Relaxed surfaces of CuCoO2 (R-3m)

Miller indices refer to the conventional cell with roughly a = 2.8 Å, c = 16.9 Å. A slab's termination, or an adsorbate's site, needn't be the most stable one. Unless it was free, the lattice is the bulk crystal's, which may come from another functional.

A (01-12) slab with CO added as an adsorbate (1 C, 8 Co, 8 Cu and 17 O atoms), relaxed in r2SCAN with the first 10 atoms held:
34
Lattice="5.6647 0 0 0 5.8586 0 0 0 22.2332" pbc="T T F"
O 2.831 2.781 5.914
O 5.663 2.781 5.914
Co 1.415 1.697 6.397
Co 4.247 1.696 6.397
Cu 2.831 4.512 6.44
Cu 5.663 4.512 6.44
O 2.831 0.453 6.812
O 5.663 0.453 6.812
O 1.414 2.042 8.206
O 4.247 2.042 8.206
Cu 1.416 3.831 8.645
Cu 4.246 3.831 8.649
Co 2.829 0.882 8.684
Co 5.662 0.882 8.684
O 1.415 5.585 9.19
O 4.246 5.585 9.196
O 2.828 1.34 10.538
O 5.662 1.34 10.538
Co 1.413 0.18 11.045
Co 4.245 0.179 11.046
Cu 2.856 3.102 11.029
Cu 5.639 3.099 11.036
O 2.833 4.871 11.514
O 5.661 4.87 11.512
O 1.405 0.579 12.903
O 4.242 0.591 12.924
Cu 4.236 2.379 13.32
Co 2.809 5.196 13.325
Co 5.662 5.19 13.324
O 1.414 4.124 13.817
O 4.239 4.111 13.83
Cu 1.477 2.23 13.957
C 1.466 1.826 15.761
O 1.482 1.837 16.896

A (01-12) slab with CO added as an adsorbate (1 C, 8 Co, 8 Cu and 17 O atoms), relaxed in r2SCAN with the first 10 atoms held:
34
Lattice="5.6647 0 0 0 5.8586 0 0 0 22.2332" pbc="T T F"
O 2.831 2.781 5.914
O 5.663 2.781 5.914
Co 1.415 1.697 6.397
Co 4.247 1.696 6.397
Cu 2.831 4.512 6.44
Cu 5.663 4.512 6.44
O 2.831 0.453 6.812
O 5.663 0.453 6.812
O 1.414 2.042 8.206
O 4.247 2.042 8.206
Cu 1.415 3.83 8.647
Cu 4.248 3.831 8.646
Co 2.83 0.882 8.683
Co 5.662 0.882 8.683
O 1.414 5.583 9.195
O 4.247 5.583 9.198
O 2.828 1.345 10.533
O 5.662 1.347 10.535
Co 1.414 0.186 11.044
Co 4.245 0.19 11.049
Cu 2.833 3.094 11.096
Cu 5.662 3.1 11.09
O 2.833 4.884 11.533
O 5.659 4.887 11.54
O 1.413 0.626 12.891
O 4.236 0.635 12.905
Co 2.823 5.257 13.337
Co 5.659 5.268 13.347
Cu 1.391 2.42 13.382
Cu 4.274 2.428 13.386
O 1.417 4.186 13.841
O 4.237 4.194 13.856
C 0.019 1.977 15.174
O 0.008 2.473 16.2

A (01-12) slab with CO added as an adsorbate (1 C, 8 Co, 8 Cu and 17 O atoms), relaxed in r2SCAN with the first 10 atoms held:
34
Lattice="5.6647 0 0 0 5.8586 0 0 0 22.2332" pbc="T T F"
O 2.831 2.781 5.914
O 5.663 2.781 5.914
Co 1.415 1.697 6.397
Co 4.247 1.696 6.397
Cu 2.831 4.512 6.44
Cu 5.663 4.512 6.44
O 2.831 0.453 6.812
O 5.663 0.453 6.812
O 1.414 2.042 8.206
O 4.247 2.042 8.206
Co 2.83 0.883 8.684
Co 5.662 0.881 8.685
Cu 1.417 3.832 8.651
Cu 4.248 3.833 8.653
O 1.415 5.585 9.203
O 4.245 5.586 9.205
O 2.829 1.364 10.529
O 5.661 1.362 10.53
Co 1.421 0.197 11.047
Cu 2.829 3.143 11.026
Cu 5.655 3.145 11.003
Co 4.238 0.198 11.052
O 5.66 4.896 11.532
O 2.833 4.887 11.572
O 1.428 0.773 12.867
O 4.198 0.761 12.886
Cu 1.424 2.572 13.245
Cu 4.234 2.559 13.269
Co 5.651 5.584 13.42
Co 2.807 5.557 13.533
O 1.165 4.232 14.156
O 4.578 4.176 14.254
C 0.062 4.039 15.021
O 0.127 3.795 16.175

A (01-12) slab with CO added as an adsorbate (1 C, 8 Co, 8 Cu and 17 O atoms), relaxed in r2SCAN with the first 10 atoms held:
34
Lattice="5.6647 0 0 0 5.8586 0 0 0 22.2332" pbc="T T F"
O 2.831 2.781 5.914
O 5.663 2.781 5.914
Co 1.415 1.697 6.397
Co 4.247 1.696 6.397
Cu 2.831 4.512 6.44
Cu 5.663 4.512 6.44
O 2.831 0.453 6.812
O 5.663 0.453 6.812
O 1.414 2.042 8.206
O 4.247 2.042 8.206
Co 2.83 0.882 8.684
Co 5.662 0.884 8.685
Cu 1.41 3.831 8.655
Cu 4.25 3.831 8.655
O 1.41 5.586 9.202
O 4.248 5.586 9.202
O 2.829 1.353 10.528
O 5.662 1.355 10.534
Co 1.406 0.196 11.05
Co 4.251 0.195 11.05
Cu 2.829 3.114 11.062
Cu 5.66 3.125 11.051
O 2.828 4.903 11.518
O 5.66 4.892 11.578
O 1.419 0.651 12.906
O 4.239 0.651 12.905
Cu 1.401 2.454 13.262
Cu 4.254 2.454 13.259
Co 2.829 5.257 13.317
Co 5.661 5.332 13.465
O 1.45 4.164 13.832
O 4.206 4.164 13.83
C 5.66 5.772 15.184
O 5.66 0.129 16.297

A (01-12) slab with H2O added as an adsorbate (8 Co, 8 Cu, 2 H and 17 O atoms), relaxed in r2SCAN with the first 10 atoms held:
35
Lattice="5.6647 0 0 0 5.8586 0 0 0 22.2332" pbc="T T F"
O 2.831 2.781 5.914
O 5.663 2.781 5.914
Co 1.415 1.697 6.397
Co 4.247 1.696 6.397
Cu 2.831 4.512 6.44
Cu 5.663 4.512 6.44
O 2.831 0.453 6.812
O 5.663 0.453 6.812
O 1.414 2.042 8.206
O 4.247 2.042 8.206
Cu 1.416 3.831 8.646
Cu 4.248 3.831 8.649
Co 2.83 0.883 8.684
Co 5.662 0.883 8.684
O 1.415 5.584 9.197
O 4.247 5.584 9.201
O 2.829 1.346 10.532
O 5.663 1.346 10.532
Co 1.415 0.188 11.046
Co 4.247 0.192 11.048
Cu 0.003 3.099 11.094
Cu 2.825 3.097 11.099
O 2.833 4.89 11.538
O 5.662 4.891 11.535
O 1.41 0.63 12.902
O 4.242 0.641 12.917
Cu 1.426 2.428 13.293
Cu 4.256 2.446 13.296
Co 2.824 5.265 13.344
Co 5.653 5.264 13.341
O 1.411 4.176 13.842
O 4.245 4.178 13.846
H 1.31 3.18 15.571
O 1.275 2.286 15.951
H 0.407 2.233 16.36

A (01-12) slab with H2O added as an adsorbate (8 Co, 8 Cu, 2 H and 17 O atoms), relaxed in r2SCAN with the first 10 atoms held:
35
Lattice="5.6647 0 0 0 5.8586 0 0 0 22.2332" pbc="T T F"
O 2.831 2.781 5.914
O 5.663 2.781 5.914
Co 1.415 1.697 6.397
Co 4.247 1.696 6.397
Cu 2.831 4.512 6.44
Cu 5.663 4.512 6.44
O 2.831 0.453 6.812
O 5.663 0.453 6.812
O 1.414 2.042 8.206
O 4.247 2.042 8.206
Cu 1.413 3.831 8.648
Cu 4.25 3.832 8.647
Co 2.83 0.883 8.685
Co 5.662 0.882 8.684
O 1.414 5.583 9.199
O 4.247 5.583 9.199
O 5.662 1.348 10.532
O 2.83 1.352 10.533
Co 1.409 0.187 11.049
Co 4.253 0.189 11.042
Cu 2.835 3.106 11.093
Cu 5.658 3.114 11.061
O 0 4.883 11.556
O 2.822 4.893 11.552
O 1.424 0.655 12.89
O 4.246 0.676 12.888
Cu 1.385 2.415 13.321
Cu 4.268 2.488 13.305
Co 2.873 5.334 13.349
Co 5.641 5.372 13.438
O 1.423 4.173 13.93
O 4.226 4.221 13.871
H 1.311 4.313 14.891
O 0.138 0.117 15.174
H 5.067 5.635 15.696

A (01-12) slab with H2O added as an adsorbate (8 Co, 8 Cu, 2 H and 17 O atoms), relaxed in r2SCAN with the first 10 atoms held:
35
Lattice="5.6647 0 0 0 5.8586 0 0 0 22.2332" pbc="T T F"
O 2.831 2.781 5.914
O 5.663 2.781 5.914
Co 1.415 1.697 6.397
Co 4.247 1.696 6.397
Cu 2.831 4.512 6.44
Cu 5.663 4.512 6.44
O 2.831 0.453 6.812
O 5.663 0.453 6.812
O 1.414 2.042 8.206
O 4.247 2.042 8.206
Co 2.83 0.883 8.684
Co 5.662 0.884 8.684
Cu 1.411 3.831 8.653
Cu 4.249 3.832 8.653
O 1.411 5.586 9.201
O 4.248 5.586 9.201
O 2.83 1.353 10.531
O 5.663 1.353 10.535
Co 1.41 0.196 11.049
Co 4.249 0.195 11.049
Cu 2.83 3.11 11.073
Cu 5.661 3.116 11.068
O 2.829 4.899 11.523
O 5.662 4.894 11.559
O 1.416 0.644 12.913
O 4.244 0.644 12.912
Cu 1.42 2.443 13.289
Cu 4.24 2.442 13.288
Co 2.829 5.263 13.325
Co 5.662 5.298 13.395
O 1.439 4.167 13.853
O 4.219 4.167 13.851
O 5.66 5.683 15.357
H 0.759 5.093 15.501
H 4.897 5.09 15.498

A (01-12) slab (8 Co, 8 Cu and 16 O atoms), relaxed in r2SCAN with the first 10 atoms held:
32
Lattice="5.6647 0 0 0 5.8586 0 0 0 22.2332" pbc="T T F"
O 2.831 2.781 5.914
O 5.663 2.781 5.914
Co 1.415 1.697 6.397
Co 4.247 1.696 6.397
Cu 2.831 4.512 6.44
Cu 5.663 4.512 6.44
O 2.831 0.453 6.812
O 5.663 0.453 6.812
O 1.414 2.042 8.206
O 4.247 2.042 8.206
Co 2.83 0.883 8.684
Co 5.662 0.883 8.684
Cu 1.414 3.83 8.651
Cu 4.246 3.83 8.651
O 1.413 5.585 9.197
O 4.245 5.585 9.197
O 2.829 1.343 10.534
O 5.662 1.342 10.534
Co 1.412 0.186 11.048
Co 4.245 0.186 11.048
Cu 2.828 3.097 11.08
Cu 5.661 3.097 11.08
O 2.828 4.886 11.525
O 5.66 4.886 11.525
O 1.412 0.616 12.92
O 4.244 0.616 12.92
Cu 1.411 2.415 13.29
Cu 4.244 2.415 13.29
Co 2.828 5.231 13.335
Co 5.66 5.231 13.335
O 1.411 4.146 13.816
O 4.243 4.146 13.816
